Relaxed structures from a DFT study of one Kr atom in organosilicate glass (SiCOH) with CH2 as a quarter of its bridges (modelled as Si32C16O48H32)

They can include metastable forms, forms that only their symmetry keeps from distorting, and reference structures, such as a clean host or a free molecule. Many lattices were held, and may come from another functional. Learned potentials proposed many of the starting structures, and made any amorphous part.

A cell of the film with one added Kr (16 C, 32 H, 1 Kr, 48 O and 32 Si atoms), relaxed in r2SCAN+rVV10:
129
Lattice="12.0024 0.1335 0.069 0.1336 11.9619 -0.0575 0.0689 -0.0571 11.9627" pbc="T T T"
H 7.175 0.172 0.108
H 1.136 5.47 0.076
Si 3.201 9.598 0.078
C 4.738 8.59 0.338
H 4.373 7.549 0.396
O 10.45 10.046 0.393
C 8.243 11.805 0.519
O 5.243 2.761 0.625
H 8.754 0.729 0.668
O 6.375 4.998 1.449
Si 10.425 6.483 1.492
O 7.13 7.524 1.457
O 2.381 9.783 1.479
Si 5.951 8.642 1.734
H 9.125 4.452 1.783
Si 5.706 3.593 1.912
Si 10.472 9.588 1.937
O 11.893 5.995 2.004
O 10.239 7.998 2.035
O 6.653 10.075 2.028
C 9.095 5.456 2.224
Si 7.366 6.074 2.176
Si 7.905 11.113 2.19
O 11.9 10 2.551
O 6.801 2.721 2.703
Si 1.416 9.363 2.718
O 9.248 10.333 2.701
O 2.309 5.34 2.786
O 4.447 3.849 2.877
O 1.394 7.77 2.987
Si 0.969 6.207 3.104
O 5.178 8.171 3.101
H 9.32 5.346 3.295
O 7.43 0.256 3.377
O 6.861 6.245 3.732
H 4.197 11.776 3.682
Si 3.476 4.769 3.772
Si 7.172 1.761 3.952
O 1.925 10.121 4.041
H 9.166 3.112 4.051
Si 5.539 7.047 4.223
H 5.277 10.488 4.169
O 4.308 6.024 4.398
H 11.453 5.072 4.513
C 4.527 11.189 4.553
H 2.254 2.924 4.738
C 0.237 5.653 4.729
C 8.621 2.513 4.792
O 5.895 1.626 4.959
H 9.308 1.699 5.071
C 2.696 3.845 5.145
Si 3.052 10.268 5.18
H 11.735 6.621 5.303
Kr 9.446 8.573 5.349
O 5.851 7.758 5.647
O 3.448 8.781 5.712
Si 5.173 0.427 5.772
H 3.442 3.532 5.886
Si 1.341 4.806 5.968
H 9.622 5.59 6.02
H 7.888 5.85 6.169
Si 8.486 3.438 6.436
O 2.397 11.078 6.433
C 8.73 5.278 6.579
Si 4.685 8.296 6.644
O 4.012 1.084 6.723
O 6.393 11.691 6.726
O 0.503 3.783 6.938
O 1.947 5.984 6.902
H 11.078 0.24 6.972
H 6.099 3.557 7.139
O 9.791 2.842 7.234
H 9.518 11.823 7.24
Si 2.712 0.375 7.4
O 1.474 1.39 7.398
H 6.769 1.938 7.375
C 6.992 3.007 7.462
O 4.212 7.103 7.603
O 5.162 9.532 7.554
C 10.335 0.149 7.776
Si 6.302 10.615 7.95
Si 0.868 2.711 8.1
Si 2.719 6.726 8.094
O 7.722 9.869 8.056
H 11.32 6.212 8.209
Si 8.939 5.819 8.376
Si 10.099 1.862 8.49
O 8.384 7.351 8.463
O 1.896 8.052 8.5
O 10.189 9.319 8.547
H 1.207 10.551 8.47
O 3.196 11.831 8.837
H 10.931 4.649 8.867
Si 8.669 8.866 8.921
Si 10.843 10.78 8.944
O 11.565 2.414 9.031
C 10.704 5.717 8.979
O 1.998 3.314 9.077
Si 7.402 3.354 9.229
O 7.991 4.881 9.336
O 2.902 5.784 9.376
C 0.591 10.345 9.351
C 5.913 11.382 9.585
H 6.403 0.323 9.715
C 8.751 2.163 9.769
Si 1.186 8.669 9.838
H 8.32 1.196 10.045
O 6.047 3.237 10.143
H 0.871 11.09 10.105
Si 4.209 11.884 10.108
Si 2.342 4.485 10.156
O 9.993 11.342 10.236
H 6.311 10.699 10.345
O 12.066 7.757 10.424
Si 11.494 6.236 10.584
O 4.13 1.454 10.66
H 9.226 2.54 10.687
C 8.383 9.064 10.741
O 3.603 3.968 11.044
O 2.309 8.739 11.016
H 7.311 9.043 10.955
Si 4.783 2.863 11.072
C 0.847 4.941 11.114
H 8.793 8.171 11.232
H 5.354 8.56 11.347
O 3.642 10.973 11.338
H 0.352 4.013 11.442
Si 9.273 10.538 11.445
O 10.423 6.314 11.837
